Relaxed structures: In3Sn on amorphous Al2O3

The learned potential PET-MAD made the oxide and the electrode by melting and quenching. DFT then relaxed the atoms toward forces of 0.1 eV/Å.

A periodic stack of oxide and electrode (Al58In35O87Sn11), relaxed in r2SCAN:
191
Lattice="10.5 0 0 0 10.5 0 0 0 28.5822" pbc="T T T"
O 8.625 2.209 0.098
O 0.569 6.473 0.221
O 6.221 6.489 0.292
O 4.165 9.967 0.3
Al 1.336 2.812 0.359
O 8.634 8.121 0.36
O 8.802 5.589 0.463
Al 8.196 9.924 0.466
O 3.112 2.277 0.636
Al 4.474 1.093 0.682
O 10.428 3.749 1.036
Al 4.906 5.575 1.012
O 1.563 9.226 1.038
O 0.677 1.277 1.344
O 3.291 6.204 1.343
Al 7.242 7.518 1.252
O 6.739 9.143 1.498
Al 10.232 5.421 1.606
Al 8.967 2.124 1.847
O 8.343 0.426 1.956
O 5.582 1.16 2.055
O 7.596 3.224 2.413
O 5.565 4.83 2.422
O 0.92 6.021 2.812
Al 1.77 9.279 2.751
Al 6.7 10.358 2.759
Al 2.611 6.306 2.948
O 7.181 6.799 2.867
Al 7.462 4.938 3.016
Al 0.751 1.077 3.142
Al 6.225 2.368 3.171
O 9.205 5.29 3.219
O 9.975 2.299 3.333
O 2.453 0.308 3.359
O 0.174 9.828 3.443
O 2.552 7.946 3.648
O 3.14 4.98 3.953
O 5.865 9.216 4.048
O 6.994 1.067 4.139
Al 4.963 4.74 4.106
O 4.896 2.943 4.164
Al 10.432 5.941 4.31
Al 6.399 7.523 4.266
O 6.831 4.532 4.645
O 5.066 6.449 4.74
O 1.162 1.733 5.004
Al 10.315 2.862 4.972
Al 2.408 0.538 5.148
O 0.244 7.498 5.122
Al 10.388 9.275 5.098
O 0.608 4.501 5.218
Al 2.256 7.99 5.483
Al 2.397 4.704 5.577
Al 5.137 9.824 5.602
O 4.07 0.769 5.697
O 7.386 7.596 5.707
Al 7.609 1.103 5.792
O 8.803 2.541 5.826
O 1.546 9.6 5.768
Al 4.694 2.458 5.869
O 9.011 10.05 5.878
O 3.997 8.537 6.05
Al 7.51 3.8 6.139
O 2.666 6.385 6.191
O 3.529 3.652 6.314
O 6.379 2.433 6.439
Al 4.424 6.83 6.394
O 6.59 10.227 6.546
Al 7.856 8.99 6.726
O 8.072 5.054 7.118
Al 7.262 6.543 7.307
O 5.557 6.433 7.563
O 8.077 7.934 8.078
Sn 2.682 1.369 9.693
In 9.251 7.524 10.03
Sn 0.971 9.425 10.054
In 6.673 2.985 10.286
In 4.594 9.787 10.784
In 7.509 0.147 10.933
In 10.329 1.915 10.932
In 1.685 5.731 10.864
In 4.69 6.711 10.918
In 9.224 4.724 11.248
In 3.895 3.609 11.495
In 7.242 7.81 12.181
In 2.217 8.324 12.502
Sn 2.277 0.892 12.643
In 6.542 4.965 12.551
Sn 9.886 9.915 12.675
Sn 5.494 1.401 12.89
In 1.111 3.763 13.137
In 10.088 6.842 13.149
In 8.411 2.285 13.337
In 3.488 5.794 13.658
In 4.851 8.828 13.819
In 7.718 9.423 14.86
In 3.336 2.397 15.127
Sn 5.702 4.469 15.361
In 1.539 8.113 15.491
Sn 10.06 3.181 15.834
In 6.464 1.576 15.851
In 9.553 6.234 16.105
Sn 0.845 0.446 16.182
In 2.078 5.084 16.338
In 3.835 10.435 16.828
Sn 4.065 7.389 17.023
In 6.958 7.053 17.076
In 9.542 8.855 17.556
In 7.593 4.189 17.806
Sn 8.852 1.401 17.958
In 6.607 9.844 17.995
In 2.41 2.667 18.185
In 4.645 4.72 18.319
In 10.484 4.727 18.61
In 1.464 7.317 18.693
In 5.416 1.852 19.184
Sn 1.54 10.49 19.153
In 4.159 8.847 19.748
In 10.403 2.316 20.268
O 1.848 6.307 20.82
O 4.643 4.972 20.854
O 9.584 7.473 21.158
O 5.609 1.603 21.449
Al 3.27 5.715 21.649
Al 6.184 5.153 21.681
O 7.364 3.838 21.756
Al 0.442 6.666 21.823
O 6.725 6.793 21.757
Al 8.217 7.775 22.127
O 7.156 9.214 22.093
Al 6.306 0.222 22.32
Al 9.094 3.756 22.276
Al 5.54 8.061 22.527
O 10.307 5.091 22.593
O 3.989 7.011 22.725
Al 5.941 2.764 22.789
O 4.903 9.76 22.971
O 2.477 4.998 23.148
O 1.113 7.532 23.262
O 7.073 1.413 23.442
O 5.666 4.555 23.372
O 8.79 7.422 23.837
O 4.562 2.181 24.002
O 9.078 3.276 23.954
Al 0.891 4.635 23.961
Al 2.588 6.664 24.002
O 6.125 7.532 24.17
Al 4.048 10.144 24.394
Al 5.492 5.894 24.498
O 2.517 0.582 24.609
Al 8.159 2.03 24.677
Al 2.866 2.359 24.652
Al 10.383 7.369 24.718
O 1.248 3.059 24.752
O 1.064 6.019 25.107
O 3.127 8.676 25.084
Al 7.644 7.455 25.245
O 3.908 6.171 25.26
O 0.141 9.13 25.306
Al 1.743 9.761 25.527
O 9.461 1.173 25.568
O 5.088 0.171 25.725
Al 5.185 1.943 25.777
O 7.739 9.243 25.778
O 6.913 2.242 25.936
O 6.697 5.894 25.866
Al 0.075 2.567 26.09
O 3.65 2.797 26.172
Al 9.306 9.989 26.165
O 9.228 7.114 26.301
Al 4.018 7.596 26.254
O 9.809 3.944 26.732
Al 6.252 9.716 26.678
O 5.464 8.217 26.863
O 1.889 9.963 27.243
O 0.913 1.838 27.486
Al 6.352 5.347 27.473
O 2.918 7.43 27.63
Al 7.067 2.118 27.774
O 7.066 0.229 27.871
O 5.245 2.082 27.927
Al 3.734 3.32 27.85
O 7.215 3.942 27.88
O 9.675 10.125 27.905
O 4.7 4.808 28.009
Al 9.532 6.915 28.008
O 2.184 4.277 28.148
Al 8.984 3.932 28.231
Al 0.739 0.238 28.432
Al 2.198 6.001 28.412
Al 2.833 9.045 28.422

A periodic stack of oxide and electrode (Al58In35O87Sn11), relaxed in r2SCAN:
191
Lattice="10.5 0 0 0 10.5 0 0 0 28.2755" pbc="T T T"
O 9.948 1.103 0.032
O 2.378 1.838 0.295
O 7.163 2.582 0.269
O 6.796 7.639 0.577
O 2.186 9.868 0.727
Al 2.165 8.045 0.763
Al 8.29 1.331 0.864
Al 0.327 10.046 0.973
O 5.149 3.75 1.098
O 4.091 8.167 1.051
Al 6.976 4.244 1.18
O 0.344 3.237 1.254
Al 1.451 4.717 1.29
O 2.276 6.407 1.483
Al 2.452 0.856 1.722
O 0.502 8.337 1.665
O 10.37 5.45 1.948
Al 7.121 7.325 2.324
O 8.679 0.733 2.423
O 6.704 5.628 2.371
O 0.868 0.553 2.468
Al 4.207 3.327 2.54
O 8.023 3.616 2.463
Al 9.748 3.869 2.493
O 2.718 4.299 2.654
Al 10.425 7.036 2.671
O 3.736 1.572 2.754
Al 4.407 8.43 2.779
Al 2.699 6.005 3.135
O 8.721 7.434 3.105
O 6.136 8.598 3.13
Al 10.004 1.047 3.484
O 4.118 6.876 3.616
O 3.531 9.605 3.804
O 10.174 2.81 3.873
O 5.321 3.691 3.91
Al 7.149 4.512 3.936
O 1.218 6.622 3.877
Al 3.92 0.864 4.432
O 8.964 5.172 4.449
O 5.793 0.559 4.76
Al 6.314 9.327 4.814
O 6.711 6.12 4.933
Al 8.383 6.858 4.857
O 9.887 0.116 5.004
O 2.931 2.648 5.07
O 7.672 3.237 5.215
Al 5.022 6.586 5.2
Al 9.533 3.704 5.312
Al 4.356 3.677 5.445
O 7.822 8.63 5.371
Al 1.026 6.556 5.647
O 5.018 8.34 5.643
Al 3.319 8.986 5.605
O 9.919 7.376 5.735
Al 6.683 1.863 5.79
O 0.812 4.762 5.929
O 4.08 5.307 5.858
Al 9.468 9.087 5.894
O 3.375 0.214 6.067
O 2.197 7.791 6.081
Al 1.575 3.157 6.251
O 5.147 2.469 6.501
O 10.363 2.492 6.46
Al 9.499 0.957 6.633
O 7.793 1.048 6.781
Al 3.84 1.443 7.345
O 9.783 9.886 7.419
O 2.532 2.624 7.633
Sn 5.317 7.88 9.031
In 8.275 9.431 9.126
In 2.552 6.604 9.361
Sn 4.872 0.225 9.526
In 2.601 3.704 9.633
In 7.404 1.475 10.387
In 10.35 7.563 10.545
In 5.32 3.979 10.683
In 2.475 9.138 11.025
Sn 7.404 6.981 11.107
In 10.202 0.204 11.392
In 3.083 1.437 11.594
In 0.458 3.123 11.642
In 8.22 3.968 11.606
Sn 4.423 6.794 12
In 1.469 5.87 12.413
Sn 7.62 9.654 12.682
In 5.945 1.852 13.139
Sn 4.597 9.674 13.18
In 3.353 3.72 13.455
In 9.072 6.456 13.571
In 6.231 4.815 13.727
In 0.636 8.767 13.74
In 1.095 1.226 14.16
In 8.782 2.219 14.351
In 6.155 7.589 14.646
In 0.268 4.441 15.15
In 2.544 6.74 15.159
In 8.463 9.855 15.539
In 3.03 9.697 15.636
Sn 10.19 7.295 16.415
In 5.468 1.944 16.452
Sn 2.552 2.575 16.634
In 7.656 3.994 16.67
In 4.684 4.863 16.792
Sn 0.23 0.097 17.429
In 7.022 6.738 17.416
Sn 6.016 9.654 17.388
In 3.933 7.552 17.809
In 10.283 3.045 17.881
In 1.889 5.215 18.018
In 7.894 1.315 18.16
In 3.258 0.155 18.393
Sn 1.067 8.101 18.967
In 8.498 8.768 18.996
In 9.491 5.702 19.053
Al 3.397 0.717 21.141
O 4.725 2.005 21.151
O 7.854 8.69 21.225
O 7.657 1.144 21.343
O 10.103 3.567 21.52
O 2.275 9.943 21.505
O 4.763 4.661 21.622
O 10.068 0.826 21.726
O 2.347 2.218 21.662
Al 9.028 2.26 21.869
Al 8.691 10.104 21.915
O 4.884 10.203 21.924
Al 5.988 1.122 21.965
Al 3.806 3.287 22.012
Al 1.131 3.345 22.313
O 5.613 7.402 22.345
Al 7.436 7.386 22.301
Al 0.819 10.228 22.301
O 7.373 5.548 22.624
O 10.106 8.983 22.615
O 2.318 4.601 22.665
Al 5.557 5.657 22.683
Al 4.714 8.813 22.946
O 8.455 2.789 23.51
O 6.181 1.671 23.607
O 8.254 10.338 23.626
Al 8.27 4.547 23.828
O 4.019 3.114 23.88
O 8.021 7.692 23.924
O 1.148 0.143 24.042
O 0.748 2.933 24.066
Al 3.284 4.693 24.12
O 3.297 8.744 24.073
Al 9.313 8.916 24.233
O 4.838 5.602 24.362
O 5.669 9.141 24.437
Al 7.786 1.326 24.501
O 9.685 5.146 24.713
Al 1.802 9.23 24.87
Al 0.497 1.464 24.997
Al 5.137 2.187 24.964
Al 0.596 4.26 25.222
O 0.319 8.32 25.152
Al 6.974 8.306 25.222
O 7.356 4.629 25.385
O 2.165 5.123 25.435
O 4.076 0.895 25.534
Al 4.252 9.613 25.465
O 9.375 1.062 25.578
O 6.654 1.313 25.934
Al 5.7 5.281 25.944
O 8.356 9.124 25.932
O 6.576 6.955 26.331
O 1.483 1.747 26.393
O 5.135 3.561 26.379
O 2.645 9.669 26.363
Al 8.841 4.827 26.467
O 10.23 3.723 26.727
Al 0.121 7.791 26.829
O 5.322 9.18 26.926
O 9.36 6.575 27.029
Al 9.09 10.441 26.984
Al 2.964 0.899 27.066
Al 2.65 5.732 27.087
Al 6.139 0.247 27.248
O 4.38 6.218 27.161
O 1.712 7.248 27.416
Al 7.751 6.799 27.664
O 10.247 9.262 27.695
Al 0.808 2.622 27.9
Al 5.46 2.748 27.939
Al 5.156 7.7 27.939
O 4.776 1.13 27.967
O 1.995 4.388 27.951
O 7.64 5.068 27.978
O 7.646 0.014 28.101

A periodic stack of oxide and electrode (Al58In35O87Sn11), relaxed in r2SCAN:
191
Lattice="10.5 0 0 0 10.5 0 0 0 28.5963" pbc="T T T"
O 8.62 8.946 0.009
O 0.402 0.502 0.227
O 6.299 0.642 0.346
O 8.5 2.383 0.45
O 6.029 7.997 0.427
Al 6.933 9.471 0.612
Al 6.782 6.445 0.677
Al 9.701 7.734 0.761
Al 10.012 1.704 1.012
Al 3.754 6.549 1.434
Al 2.642 2.079 1.491
O 5.337 5.62 1.498
Al 2.188 9.29 1.542
O 8.347 6.882 1.611
Al 7.371 1.466 1.737
O 0.702 8.155 1.77
O 0.909 2.456 2.007
O 3.586 3.39 2.173
O 2.641 0.424 2.254
O 6.353 2.728 2.33
O 3.484 8.193 2.274
O 7.199 10.111 2.299
O 2.432 5.768 2.394
O 9.137 1.309 2.543
Al 5.329 4.08 2.566
Al 1.233 6.912 3.051
Al 8.479 6.468 3.303
Al 10.456 1.898 3.505
Al 2.797 4.287 3.533
O 10.232 6.068 3.476
O 7.388 5.175 3.731
Al 7.077 9.432 3.886
Al 2.59 0.79 4.013
O 4.458 4.838 3.98
O 8.299 8.087 4.11
Al 3.799 8.332 4.106
O 1.912 7.926 4.337
O 5.664 8.42 4.259
O 0.855 0.605 4.409
O 2.868 2.483 4.46
O 10.043 3.232 4.509
O 3.601 10.051 4.698
O 1.719 4.981 4.799
Al 10.443 4.953 4.935
O 7.104 0.212 5.191
O 5.561 2.883 5.498
Al 7.471 4.904 5.465
Al 4.508 5.462 5.601
O 4.019 7.175 5.568
O 8.981 5.958 5.692
Al 8.821 7.75 5.785
Al 3.907 2.692 5.937
Al 6.885 1.916 5.969
Al 5.721 7.747 5.979
O 10.269 8.698 6.008
Al 0.423 10.391 6.049
O 8.029 3.302 6.135
O 6.143 5.926 6.112
Al 1.466 7.964 6.081
Al 9.746 2.812 6.282
Al 3.633 10.177 6.517
O 3.523 4.344 6.575
O 7.388 8.344 6.625
O 9.979 1.168 6.666
O 0.239 4.168 6.7
O 1.957 9.591 6.671
Al 1.83 4.923 6.786
O 3.597 1.327 6.919
O 5.105 9.262 6.893
Al 6.744 9.995 6.889
O 1.534 6.586 7.04
O 6.848 1.092 7.529
In 6.32 2.023 9.565
In 3.358 1.235 9.748
In 1.994 3.877 9.681
Sn 6.758 5.211 9.701
In 0.29 0.429 10.077
In 9.188 6.949 10.23
Sn 1.48 8.098 10.299
In 4.062 6.065 10.546
In 4.513 8.933 10.536
Sn 7.423 9.738 10.566
In 9.688 4.105 10.984
In 4.053 3.388 11.929
In 1.434 5.751 12.036
In 6.791 7.26 12.036
Sn 8.822 1.271 12.199
Sn 7 3.747 12.237
In 1.257 2.392 12.335
In 2.33 10.072 12.348
In 5.327 0.72 12.36
In 9.851 8.64 12.634
In 4.491 6.051 13.611
In 0.063 4.622 14.498
Sn 7.726 5.678 14.521
In 3.382 8.614 14.736
In 2.976 3.157 14.807
In 5.691 10.33 15.145
In 1.367 0.36 15.216
In 8.566 1.01 15.157
Sn 5.961 2.903 15.41
Sn 10.493 7.487 15.616
In 2.472 5.897 15.858
In 7.66 8.422 15.989
In 5.464 5.869 16.456
In 8.656 3.556 16.747
In 0.857 2.764 17.043
In 3.677 1.299 17.245
In 9.889 10.108 17.414
In 2.135 8.94 17.57
Sn 5.105 8.496 17.734
In 6.649 1.026 17.99
In 8.393 6.246 18.22
In 3.123 4.265 18.359
Sn 6.127 3.923 18.518
Sn 0.916 6.365 18.477
In 7.673 8.979 19.175
In 5.112 6.277 20.198
Al 8.558 10.198 21.431
O 9.587 1.204 21.561
O 10.245 9.345 21.61
O 3.285 7.186 21.713
O 4.073 4.522 21.807
Al 8.307 2.423 21.943
O 6.993 3.671 21.948
O 6.704 6.461 21.89
O 2.497 10.312 21.863
O 7.266 0.933 21.977
O 4.665 1.755 21.957
O 1.441 2.157 22.007
Al 0.636 0.345 22.128
O 5.206 9.248 22.09
Al 3.403 8.82 22.323
Al 2.989 1.448 22.404
Al 5.294 3.43 22.354
O 9.357 3.773 22.431
Al 5.714 0.411 22.534
Al 3.037 5.684 22.593
Al 6.481 8.03 22.625
Al 7.899 5.216 22.658
O 9.353 6.394 22.737
Al 9.639 8.142 22.721
O 8.025 8.916 22.703
Al 0.551 3.462 22.828
O 1.34 5.104 22.957
O 0.719 0.092 23.904
Al 0.186 6.12 23.924
O 0.398 7.877 23.969
O 3.093 8.592 24.048
O 5.283 3.353 24.13
O 3.023 1.661 24.156
O 3.68 5.859 24.242
O 5.507 0.465 24.26
O 5.951 7.819 24.298
O 7.467 5.312 24.353
O 0.518 2.913 24.502
Al 1.437 9.023 24.919
Al 1.456 1.328 24.994
Al 4.562 1.93 25.031
Al 4.242 7.461 24.963
Al 4.666 4.673 25.19
Al 6.856 6.598 25.301
O 0.012 5.532 25.572
Al 5.672 10.024 25.803
O 5.335 6.063 26.04
O 2.058 10.376 25.977
O 3.836 3.383 26.064
Al 0.304 3.737 26.094
O 8.271 7.205 26.234
O 2.116 7.566 26.24
O 4.566 8.684 26.323
O 7.262 9.784 26.376
O 4.883 0.964 26.521
O 10.355 9.306 26.489
O 1.222 2.17 26.657
Al 8.671 8.91 26.774
O 9.242 3.937 26.924
Al 9.153 5.789 26.947
Al 2.632 3.074 27.245
O 1.637 4.537 27.29
Al 1.535 6.296 27.377
Al 3.28 8.29 27.411
Al 1.047 10.269 27.413
O 6.198 3.151 27.674
Al 5.276 1.758 28.018
Al 7.812 3.606 27.954
O 10.378 6.635 28.082
O 7.713 5.41 28.16
O 3.034 6.798 28.427
O 2.397 9.425 28.411
O 3.441 2.122 28.508

A periodic stack of oxide and electrode (Al58In35O87Sn11), relaxed in r2SCAN:
191
Lattice="10.5 0 0 0 10.5 0 0 0 28.0905" pbc="T T T"
O 7.805 2.826 0.146
O 8.754 5.438 0.11
O 8.068 0.065 0.271
Al 4.727 4.816 0.489
O 5.153 3.039 0.708
Al 7.509 6.669 0.699
O 5.738 6.187 0.773
O 3.01 4.958 0.982
O 4.399 0.386 1.117
O 3.588 8.151 1.119
O 0.505 6.015 1.345
Al 1.946 7.241 1.277
Al 2.757 9.817 1.324
Al 0.613 1.738 1.393
Al 6.749 2.883 1.603
O 6.892 8.197 1.638
Al 8.368 0.3 1.949
O 1.422 3.16 1.906
Al 5.17 7.693 1.939
O 1.986 0.776 2.034
O 1.312 8.786 2.036
O 6.842 1.196 2.395
O 9.687 1.439 2.418
O 8.252 6.332 2.365
Al 1.969 4.765 2.523
O 9.095 9.382 2.622
Al 5.232 0.438 2.681
O 6.606 4.133 2.752
Al 9.923 5.932 2.777
O 2.433 6.497 2.896
Al 8.072 8.019 3.004
Al 2.582 2.149 3.14
O 5.11 9.239 3.092
O 5.093 6.664 3.489
O 3.14 3.829 3.558
Al 0.314 8.844 3.554
O 4.177 1.408 3.713
O 0.431 4.832 3.702
O 9.78 7.37 3.899
Al 6.334 5.361 3.962
Al 10.185 1.294 4.113
O 1.34 1.815 4.382
Al 3.22 6.987 4.396
O 7.354 8.119 4.649
Al 5.695 8.809 4.726
O 10.343 10.141 4.7
O 1.693 8.22 4.878
O 8.855 1.893 5.092
Al 3.735 4.199 5.185
O 7.701 5.547 5.195
O 5.913 0.014 5.271
O 5.386 4.69 5.34
Al 0.897 4.903 5.412
Al 4.571 1.368 5.524
O 2.617 5.577 5.451
Al 8.768 6.993 5.516
O 4.184 8.183 5.459
Al 7.308 1.071 5.821
O 6.124 2.337 6.007
O 3.097 0.347 6.114
Al 1.827 1.815 6.132
O 3.408 2.727 6.058
O 10.403 6.124 6.143
Al 2.825 9.125 6.143
O 0.729 3.412 6.307
Al 6.779 4.051 6.418
Al 9.745 10.146 6.444
Al 0.724 7.643 6.469
O 9.611 8.382 6.496
Al 9.682 2.554 6.648
O 0.299 1.069 6.894
O 8.226 0.243 6.991
O 8.376 3.572 7.119
O 1.889 8.447 7.425
In 8.543 5.56 8.63
Sn 5.711 4.012 9.117
Sn 0.622 4.748 9.861
In 7.982 8.628 9.905
In 7.445 1.349 10.015
In 3.077 3.173 10.18
In 10.43 1.806 10.502
In 5.13 6.622 10.488
Sn 2.217 7.255 10.797
Sn 0.152 9.394 11.114
In 5.35 9.677 11.085
In 7.592 4.467 11.306
In 2.68 0.366 11.593
In 5.276 2.122 12.12
Sn 9.954 6.451 12.066
In 3.497 4.891 12.586
In 7.111 7.202 12.721
In 0.842 3.621 12.884
In 8.101 10.004 12.861
Sn 8.579 2.39 13.087
In 4.333 7.971 13.724
In 6.089 4.492 13.996
Sn 1.658 6.859 14.201
In 0.648 9.621 14.184
In 2.519 1.583 14.483
In 5.195 0.245 14.623
In 8.935 5.28 14.773
In 10.209 1.708 15.635
In 3.353 4.219 15.56
In 7.08 2.11 15.841
Sn 8.245 9.654 15.854
In 6.405 7.181 16.011
In 0.655 5.164 16.82
In 3.08 7.322 16.972
In 2.245 10.243 17.029
Sn 0.049 8.119 17.221
In 6.11 4.564 17.349
In 5.021 9.408 17.419
In 4.468 1.862 17.607
In 1.549 2.51 17.965
Sn 8.932 3.222 18.014
In 8.552 6.124 18.196
Sn 3.414 4.858 18.449
In 9.961 0.227 18.578
In 7.54 8.798 18.836
In 7.005 1.218 19.196
O 9.414 5.793 20.411
O 10.467 0.284 21.041
O 2.84 0.19 21.261
Al 10.215 7.017 21.413
Al 9.001 4.484 21.493
O 1.231 8.045 21.506
O 7.758 1.504 21.602
Al 1.33 9.852 21.556
O 10.131 3.112 21.821
Al 9.465 1.392 21.89
O 7.306 4.168 21.86
O 4.901 2.644 22.032
Al 3.477 1.526 22.104
O 0.869 5.695 22.225
O 9.057 7.997 22.224
Al 6.64 2.597 22.348
O 6.264 7.017 22.433
O 2.536 3.037 22.464
Al 1.04 3.928 22.585
Al 2.089 6.941 22.784
O 3.428 5.641 22.947
Al 4.08 3.973 23.038
O 3.542 8.074 23.022
O 9.004 5.318 23.138
Al 7.205 5.571 23.132
Al 7.57 8.14 23.072
Al 4.773 6.788 23.411
O 1.455 10.046 23.382
O 3.97 0.673 23.681
O 9.417 0.861 23.658
O 5.687 4.804 23.689
O 7.004 9.626 23.668
Al 3.152 9.608 23.752
O 6.565 1.89 24.08
Al 7.737 0.526 24.279
O 0.673 4.188 24.286
Al 10.27 5.788 24.331
O 7.639 6.947 24.448
O 1.078 7.125 24.438
Al 0.353 0.299 24.511
O 4.193 3.296 24.744
Al 4.908 1.696 24.786
O 5.035 6.643 25.223
O 1.006 1.701 25.439
O 3.072 9.006 25.432
Al 5.085 4.786 25.472
Al 0.253 3.328 25.736
Al 6.713 6.881 25.915
Al 1.451 8.199 25.889
O 0.546 9.768 25.944
O 7.999 0.294 26.024
O 9.649 5.537 25.957
O 9.089 2.9 26.157
O 6.72 5.01 26.31
O 4.676 0.983 26.41
Al 4.105 9.716 26.684
O 5.664 9.056 26.838
Al 1.376 0.74 26.927
Al 8.241 4.297 26.94
O 4.059 4.589 26.93
O 0.915 4.265 27.141
O 7.699 7.678 27.214
Al 7.322 9.468 27.164
Al 8.673 1.478 27.296
O 1.244 7.226 27.397
O 2.607 2.2 27.635
Al 10.485 5.834 27.582
O 2.572 10.093 27.638
Al 2.523 3.967 27.654
O 10.476 1.28 27.916
Al 4.257 1.69 28.014

A periodic stack of oxide and electrode (Al58In35O87Sn11), relaxed in r2SCAN:
191
Lattice="10.5 0 0 0 10.5 0 0 0 27.5991" pbc="T T T"
O 7.856 8.355 0.029
Al 10.187 3.264 0.388
O 2.195 5.872 0.505
O 7.228 5.615 0.647
Al 0.546 6.282 0.666
O 1.481 3.148 1.036
O 4.416 4.53 1.146
O 4.564 1.636 1.165
O 9.381 1.829 1.191
O 6.829 3.127 1.325
O 10.13 4.861 1.301
O 2.769 9.496 1.335
O 6.967 0.148 1.407
Al 5.18 10.334 1.463
Al 10.245 0.282 1.552
Al 7.556 8.944 1.726
Al 7.708 1.681 1.76
Al 3.114 5.47 1.913
O 0.546 7.644 1.853
O 5.771 8.565 1.914
Al 5.167 3.105 1.954
O 1.166 0.962 2.253
Al 7.264 5.822 2.418
Al 2.1 8.267 2.403
O 9.238 9.549 2.357
O 8.068 7.395 2.605
O 3.371 7.097 2.655
Al 1.643 2.799 2.773
Al 2.702 0.271 2.877
Al 9.854 4.637 3.051
Al 9.707 7.834 3.135
Al 5.018 7.576 3.18
O 4.475 10.467 3.159
O 2.431 4.545 3.273
O 8.133 4.518 3.253
O 5.76 5.98 3.312
O 7.735 1.786 3.474
O 2.815 1.875 3.717
O 0.145 3.197 3.689
O 5.579 3.34 3.653
O 10.184 6.149 3.73
O 1.859 9.404 3.766
Al 7.378 3.351 4.393
O 5.083 8.442 4.721
Al 5.115 4.674 4.768
O 10.13 8.257 4.846
Al 5.154 10.231 4.814
O 9.977 0.513 4.912
Al 8.203 0.877 4.919
Al 2.583 5.073 5.093
Al 0.641 9.648 5.118
Al 10.364 2.265 5.218
O 6.766 0.07 5.301
O 4.061 6.08 5.256
Al 3.04 2.093 5.454
Al 10.28 6.53 5.477
O 8.64 2.571 5.561
O 3.687 3.713 5.554
O 6.638 4.469 5.637
O 3.888 0.548 5.886
O 1.274 5.785 5.874
O 1.381 2.27 6.065
Al 4.808 7.418 6.155
O 8.903 6.084 6.346
O 1.469 9.699 6.603
Al 7.357 5.601 6.844
O 6.131 6.821 7.106
Al 3.081 9.956 7.165
O 4.059 8.519 7.26
In 1.063 2.119 8.458
Sn 8.829 1.138 9.057
In 5.398 7.978 9.151
In 0.407 9.298 9.2
In 7.709 4.297 9.259
Sn 2.36 6.416 9.373
Sn 5.916 0.536 9.693
In 3.003 0.155 9.831
Sn 3.341 3.465 9.763
In 9.85 6.273 9.832
In 8.106 8.929 10.41
In 5.878 3.198 11.239
In 4.693 5.984 11.231
Sn 9.399 3.039 11.363
In 1.313 4.804 11.628
In 2.39 8.255 11.687
In 7.529 6.225 11.755
In 1.959 1.917 11.945
In 10.187 0.199 12.017
In 4.541 10.257 12.447
In 7.265 0.907 12.553
In 10.19 7.749 12.644
Sn 9.305 4.768 13.854
In 4.546 7.569 13.862
In 7.368 8.658 13.874
In 3.618 2.059 14.264
In 1.927 5.815 14.266
In 6.618 2.53 15.027
In 10.207 10.176 15.051
In 4.668 4.788 15.303
In 2.391 8.682 15.735
Sn 9.657 2.551 15.936
In 7.586 5.53 16.172
In 4.997 10.303 16.317
Sn 10.355 6.854 16.425
Sn 1.905 1.241 16.596
Sn 1.766 4.362 16.779
In 5.507 7.506 16.841
Sn 8.041 9.06 16.876
In 4.493 2.413 17.532
In 7.476 1.381 17.654
In 0.306 9.528 18.149
In 9.548 4.492 18.213
In 4.012 5.302 18.347
In 6.643 4.225 18.735
In 2.853 7.944 18.705
O 2.704 3.646 20.394
O 3.917 8.477 20.668
Al 8.991 4.182 20.933
O 7.267 4.795 20.897
O 7.001 9.956 21.041
Al 2.722 5.169 21.222
O 9.621 8.104 21.212
O 8.46 2.397 21.273
Al 5.456 9.026 21.307
Al 1.853 2.524 21.37
O 1.844 6.772 21.419
O 6.487 7.517 21.352
O 0.247 3.349 21.45
O 0.88 0.971 21.633
Al 8.013 8.508 21.565
Al 6.096 5.799 21.696
Al 7.372 1.077 21.796
O 4.351 5.5 21.85
O 9.775 5.434 22.146
Al 0.138 7 22.053
Al 9.896 1.817 22.201
Al 3.109 7.961 22.193
O 5.949 1.6 22.554
O 2.954 1.732 22.68
O 8.828 0.442 22.768
O 4.787 9.5 22.833
O 2.103 4.599 22.932
O 1.99 9.121 22.909
Al 1.841 0.365 22.979
Al 0.329 4.317 23.137
Al 4.539 2.019 23.428
O 7.916 8.458 23.361
O 6.492 5.764 23.499
O 10.346 2.672 23.719
Al 3.618 5.215 23.702
O 3.547 7.067 23.67
O 4.757 3.731 23.863
O 0.345 7.264 23.9
Al 6.901 7.328 24.232
Al 8.632 9.929 24.201
Al 5.404 9.93 24.4
O 7.711 3.109 24.51
Al 6.355 4.24 24.454
Al 1.206 8.755 24.529
O 1.058 0.109 24.563
O 10.133 4.858 24.79
O 7.045 10.468 24.801
O 4.583 0.963 24.92
O 5.559 8.22 24.991
Al 9.521 3.187 25.229
Al 9.757 6.514 25.182
O 9.735 9.003 25.257
Al 7.457 1.563 25.396
O 9.167 1.167 25.528
O 3.497 5.521 25.474
Al 3.984 7.298 25.474
O 7.932 6.734 25.555
O 2.593 8.554 25.86
Al 0.356 0.755 26.088
O 6.052 4.585 26.172
O 0.525 2.624 26.411
O 3.736 3.056 26.643
O 6.469 2.071 26.694
Al 4.786 1.525 26.779
O 10.288 7.036 26.849
O 2.114 0.772 26.866
O 8.823 3.661 26.874
Al 4.37 4.902 26.887
O 5.012 6.778 26.98
Al 9.471 8.651 26.962
Al 6.818 6.908 27.089
Al 2.18 2.511 27.163
Al 2.962 9.759 27.182
O 4.668 10.22 27.253
Al 7.164 3.915 27.386
O 10.369 10.091 27.5
